Relaxed structures: Si0.09375Ge0.90625/Si0.71875Ge0.28125 on Ge(110)

Each layer is strained to the substrate's lattice, and an alloy is one quasirandom cell.

A superlattice of the two layers (Ge76Si52), relaxed in r2SCAN:
128
Lattice="7.9903 0 0 0 11.3 0 0 0 31.2277" pbc="T T T"
Si 0.005 0.043 0.995
Ge 3.99 0.029 0.961
Ge 2 4.198 0.958
Ge 5.99 4.22 0.985
Ge 0.005 5.633 0.992
Ge 3.991 5.648 0.971
Ge 1.972 9.923 0.989
Ge 6.017 9.93 0.981
Si 0.001 1.391 2.95
Ge 3.995 1.419 2.971
Ge 1.965 2.798 2.975
Ge 6.025 2.798 2.976
Ge 0.005 7.055 2.981
Ge 3.99 7.067 2.966
Ge 1.992 8.487 2.971
Ge 5.998 8.487 2.97
Ge 0.005 0.032 4.942
Ge 3.99 0.008 4.966
Ge 1.988 4.206 4.992
Ge 6.002 4.229 4.965
Ge 0.005 5.647 4.977
Ge 3.991 5.64 4.962
Ge 1.991 9.897 4.963
Ge 5.998 9.905 4.967
Ge 0.029 1.418 6.98
Ge 3.967 1.439 6.956
Si 1.993 2.821 6.962
Ge 5.998 2.82 6.961
Ge 0 7.068 6.959
Ge 3.995 7.073 6.958
Ge 1.989 8.491 6.96
Ge 6.001 8.492 6.963
Ge 3.99 0.009 8.944
Ge 1.994 4.211 8.925
Ge 0.005 5.644 8.941
Ge 3.991 5.639 8.944
Ge 1.965 9.923 8.948
Ge 6.025 9.929 8.949
Si 0.005 0.031 8.962
Ge 5.997 4.234 8.952
Si 0.002 1.39 10.901
Ge 3.994 1.417 10.94
Ge 1.964 2.797 10.935
Ge 6.027 2.793 10.932
Ge 0.005 7.06 10.932
Ge 3.99 7.069 10.927
Ge 1.993 8.487 10.928
Ge 5.998 8.486 10.936
Ge 0.004 0.036 12.895
Ge 3.99 0.015 12.941
Ge 6 4.226 12.92
Ge 0.004 5.647 12.925
Ge 3.993 5.638 12.916
Ge 1.994 9.897 12.921
Ge 5.995 9.904 12.936
Ge 1.992 4.202 12.957
Ge 0.023 1.433 14.927
Si 2 2.837 14.948
Ge 5.991 2.846 14.94
Ge 4 7.041 14.931
Ge 7.985 7.066 14.912
Ge 1.999 8.479 14.914
Ge 5.991 8.503 14.947
Ge 3.972 1.426 14.95
Si 7.968 0.011 16.875
Si 2.023 4.228 16.865
Si 5.968 4.25 16.889
Ge 0.003 5.618 16.885
Si 3.992 5.597 16.861
Ge 1.994 9.935 16.888
Si 5.995 9.939 16.888
Si 4.017 11.298 16.893
Si 7.986 1.463 18.748
Si 3.999 1.428 18.775
Si 2.012 2.796 18.76
Si 5.977 2.804 18.765
Si 0 7.119 18.77
Ge 3.995 7.071 18.774
Si 1.983 8.463 18.789
Si 6.008 8.487 18.767
Ge 7.989 5.598 20.639
Si 2.025 4.206 20.675
Si 5.965 4.228 20.652
Si 3.996 5.599 20.696
Si 2.029 9.906 20.651
Si 5.962 9.915 20.656
Ge 0.005 11.293 20.675
Si 3.992 11.295 20.669
Si 0.022 1.428 22.62
Si 3.973 1.393 22.595
Si 2.006 2.796 22.599
Ge 5.985 2.8 22.595
Si 3.999 7.013 22.6
Ge 7.986 7.068 22.59
Ge 2.037 8.461 22.576
Ge 5.952 8.485 22.599
Si 4.018 0.017 24.526
Si 7.968 0.023 24.525
Si 2.028 4.214 24.513
Si 5.963 4.235 24.538
Si 3.992 5.604 24.502
Ge 2.001 9.934 24.545
Si 5.989 9.938 24.535
Ge 0.003 5.608 24.551
Si 3.999 1.43 26.424
Si 7.986 1.462 26.415
Si 2.013 2.798 26.417
Si 5.976 2.808 26.425
Si 0 7.114 26.434
Ge 3.995 7.069 26.429
Si 1.982 8.463 26.449
Si 6.008 8.489 26.419
Si 2.022 4.21 28.327
Si 5.967 4.233 28.312
Ge 0.001 5.597 28.307
Si 2.026 9.908 28.309
Si 5.964 9.916 28.306
Ge 0.004 11.287 28.34
Si 3.991 11.289 28.312
Si 3.994 5.601 28.359
Si 3.968 1.408 30.217
Si 2 2.78 30.227
Ge 5.99 2.775 30.23
Si 3.995 7.043 30.242
Ge 2.03 8.472 30.237
Ge 5.961 8.472 30.23
Si 0.027 1.416 30.287
Ge 0 7.072 30.253
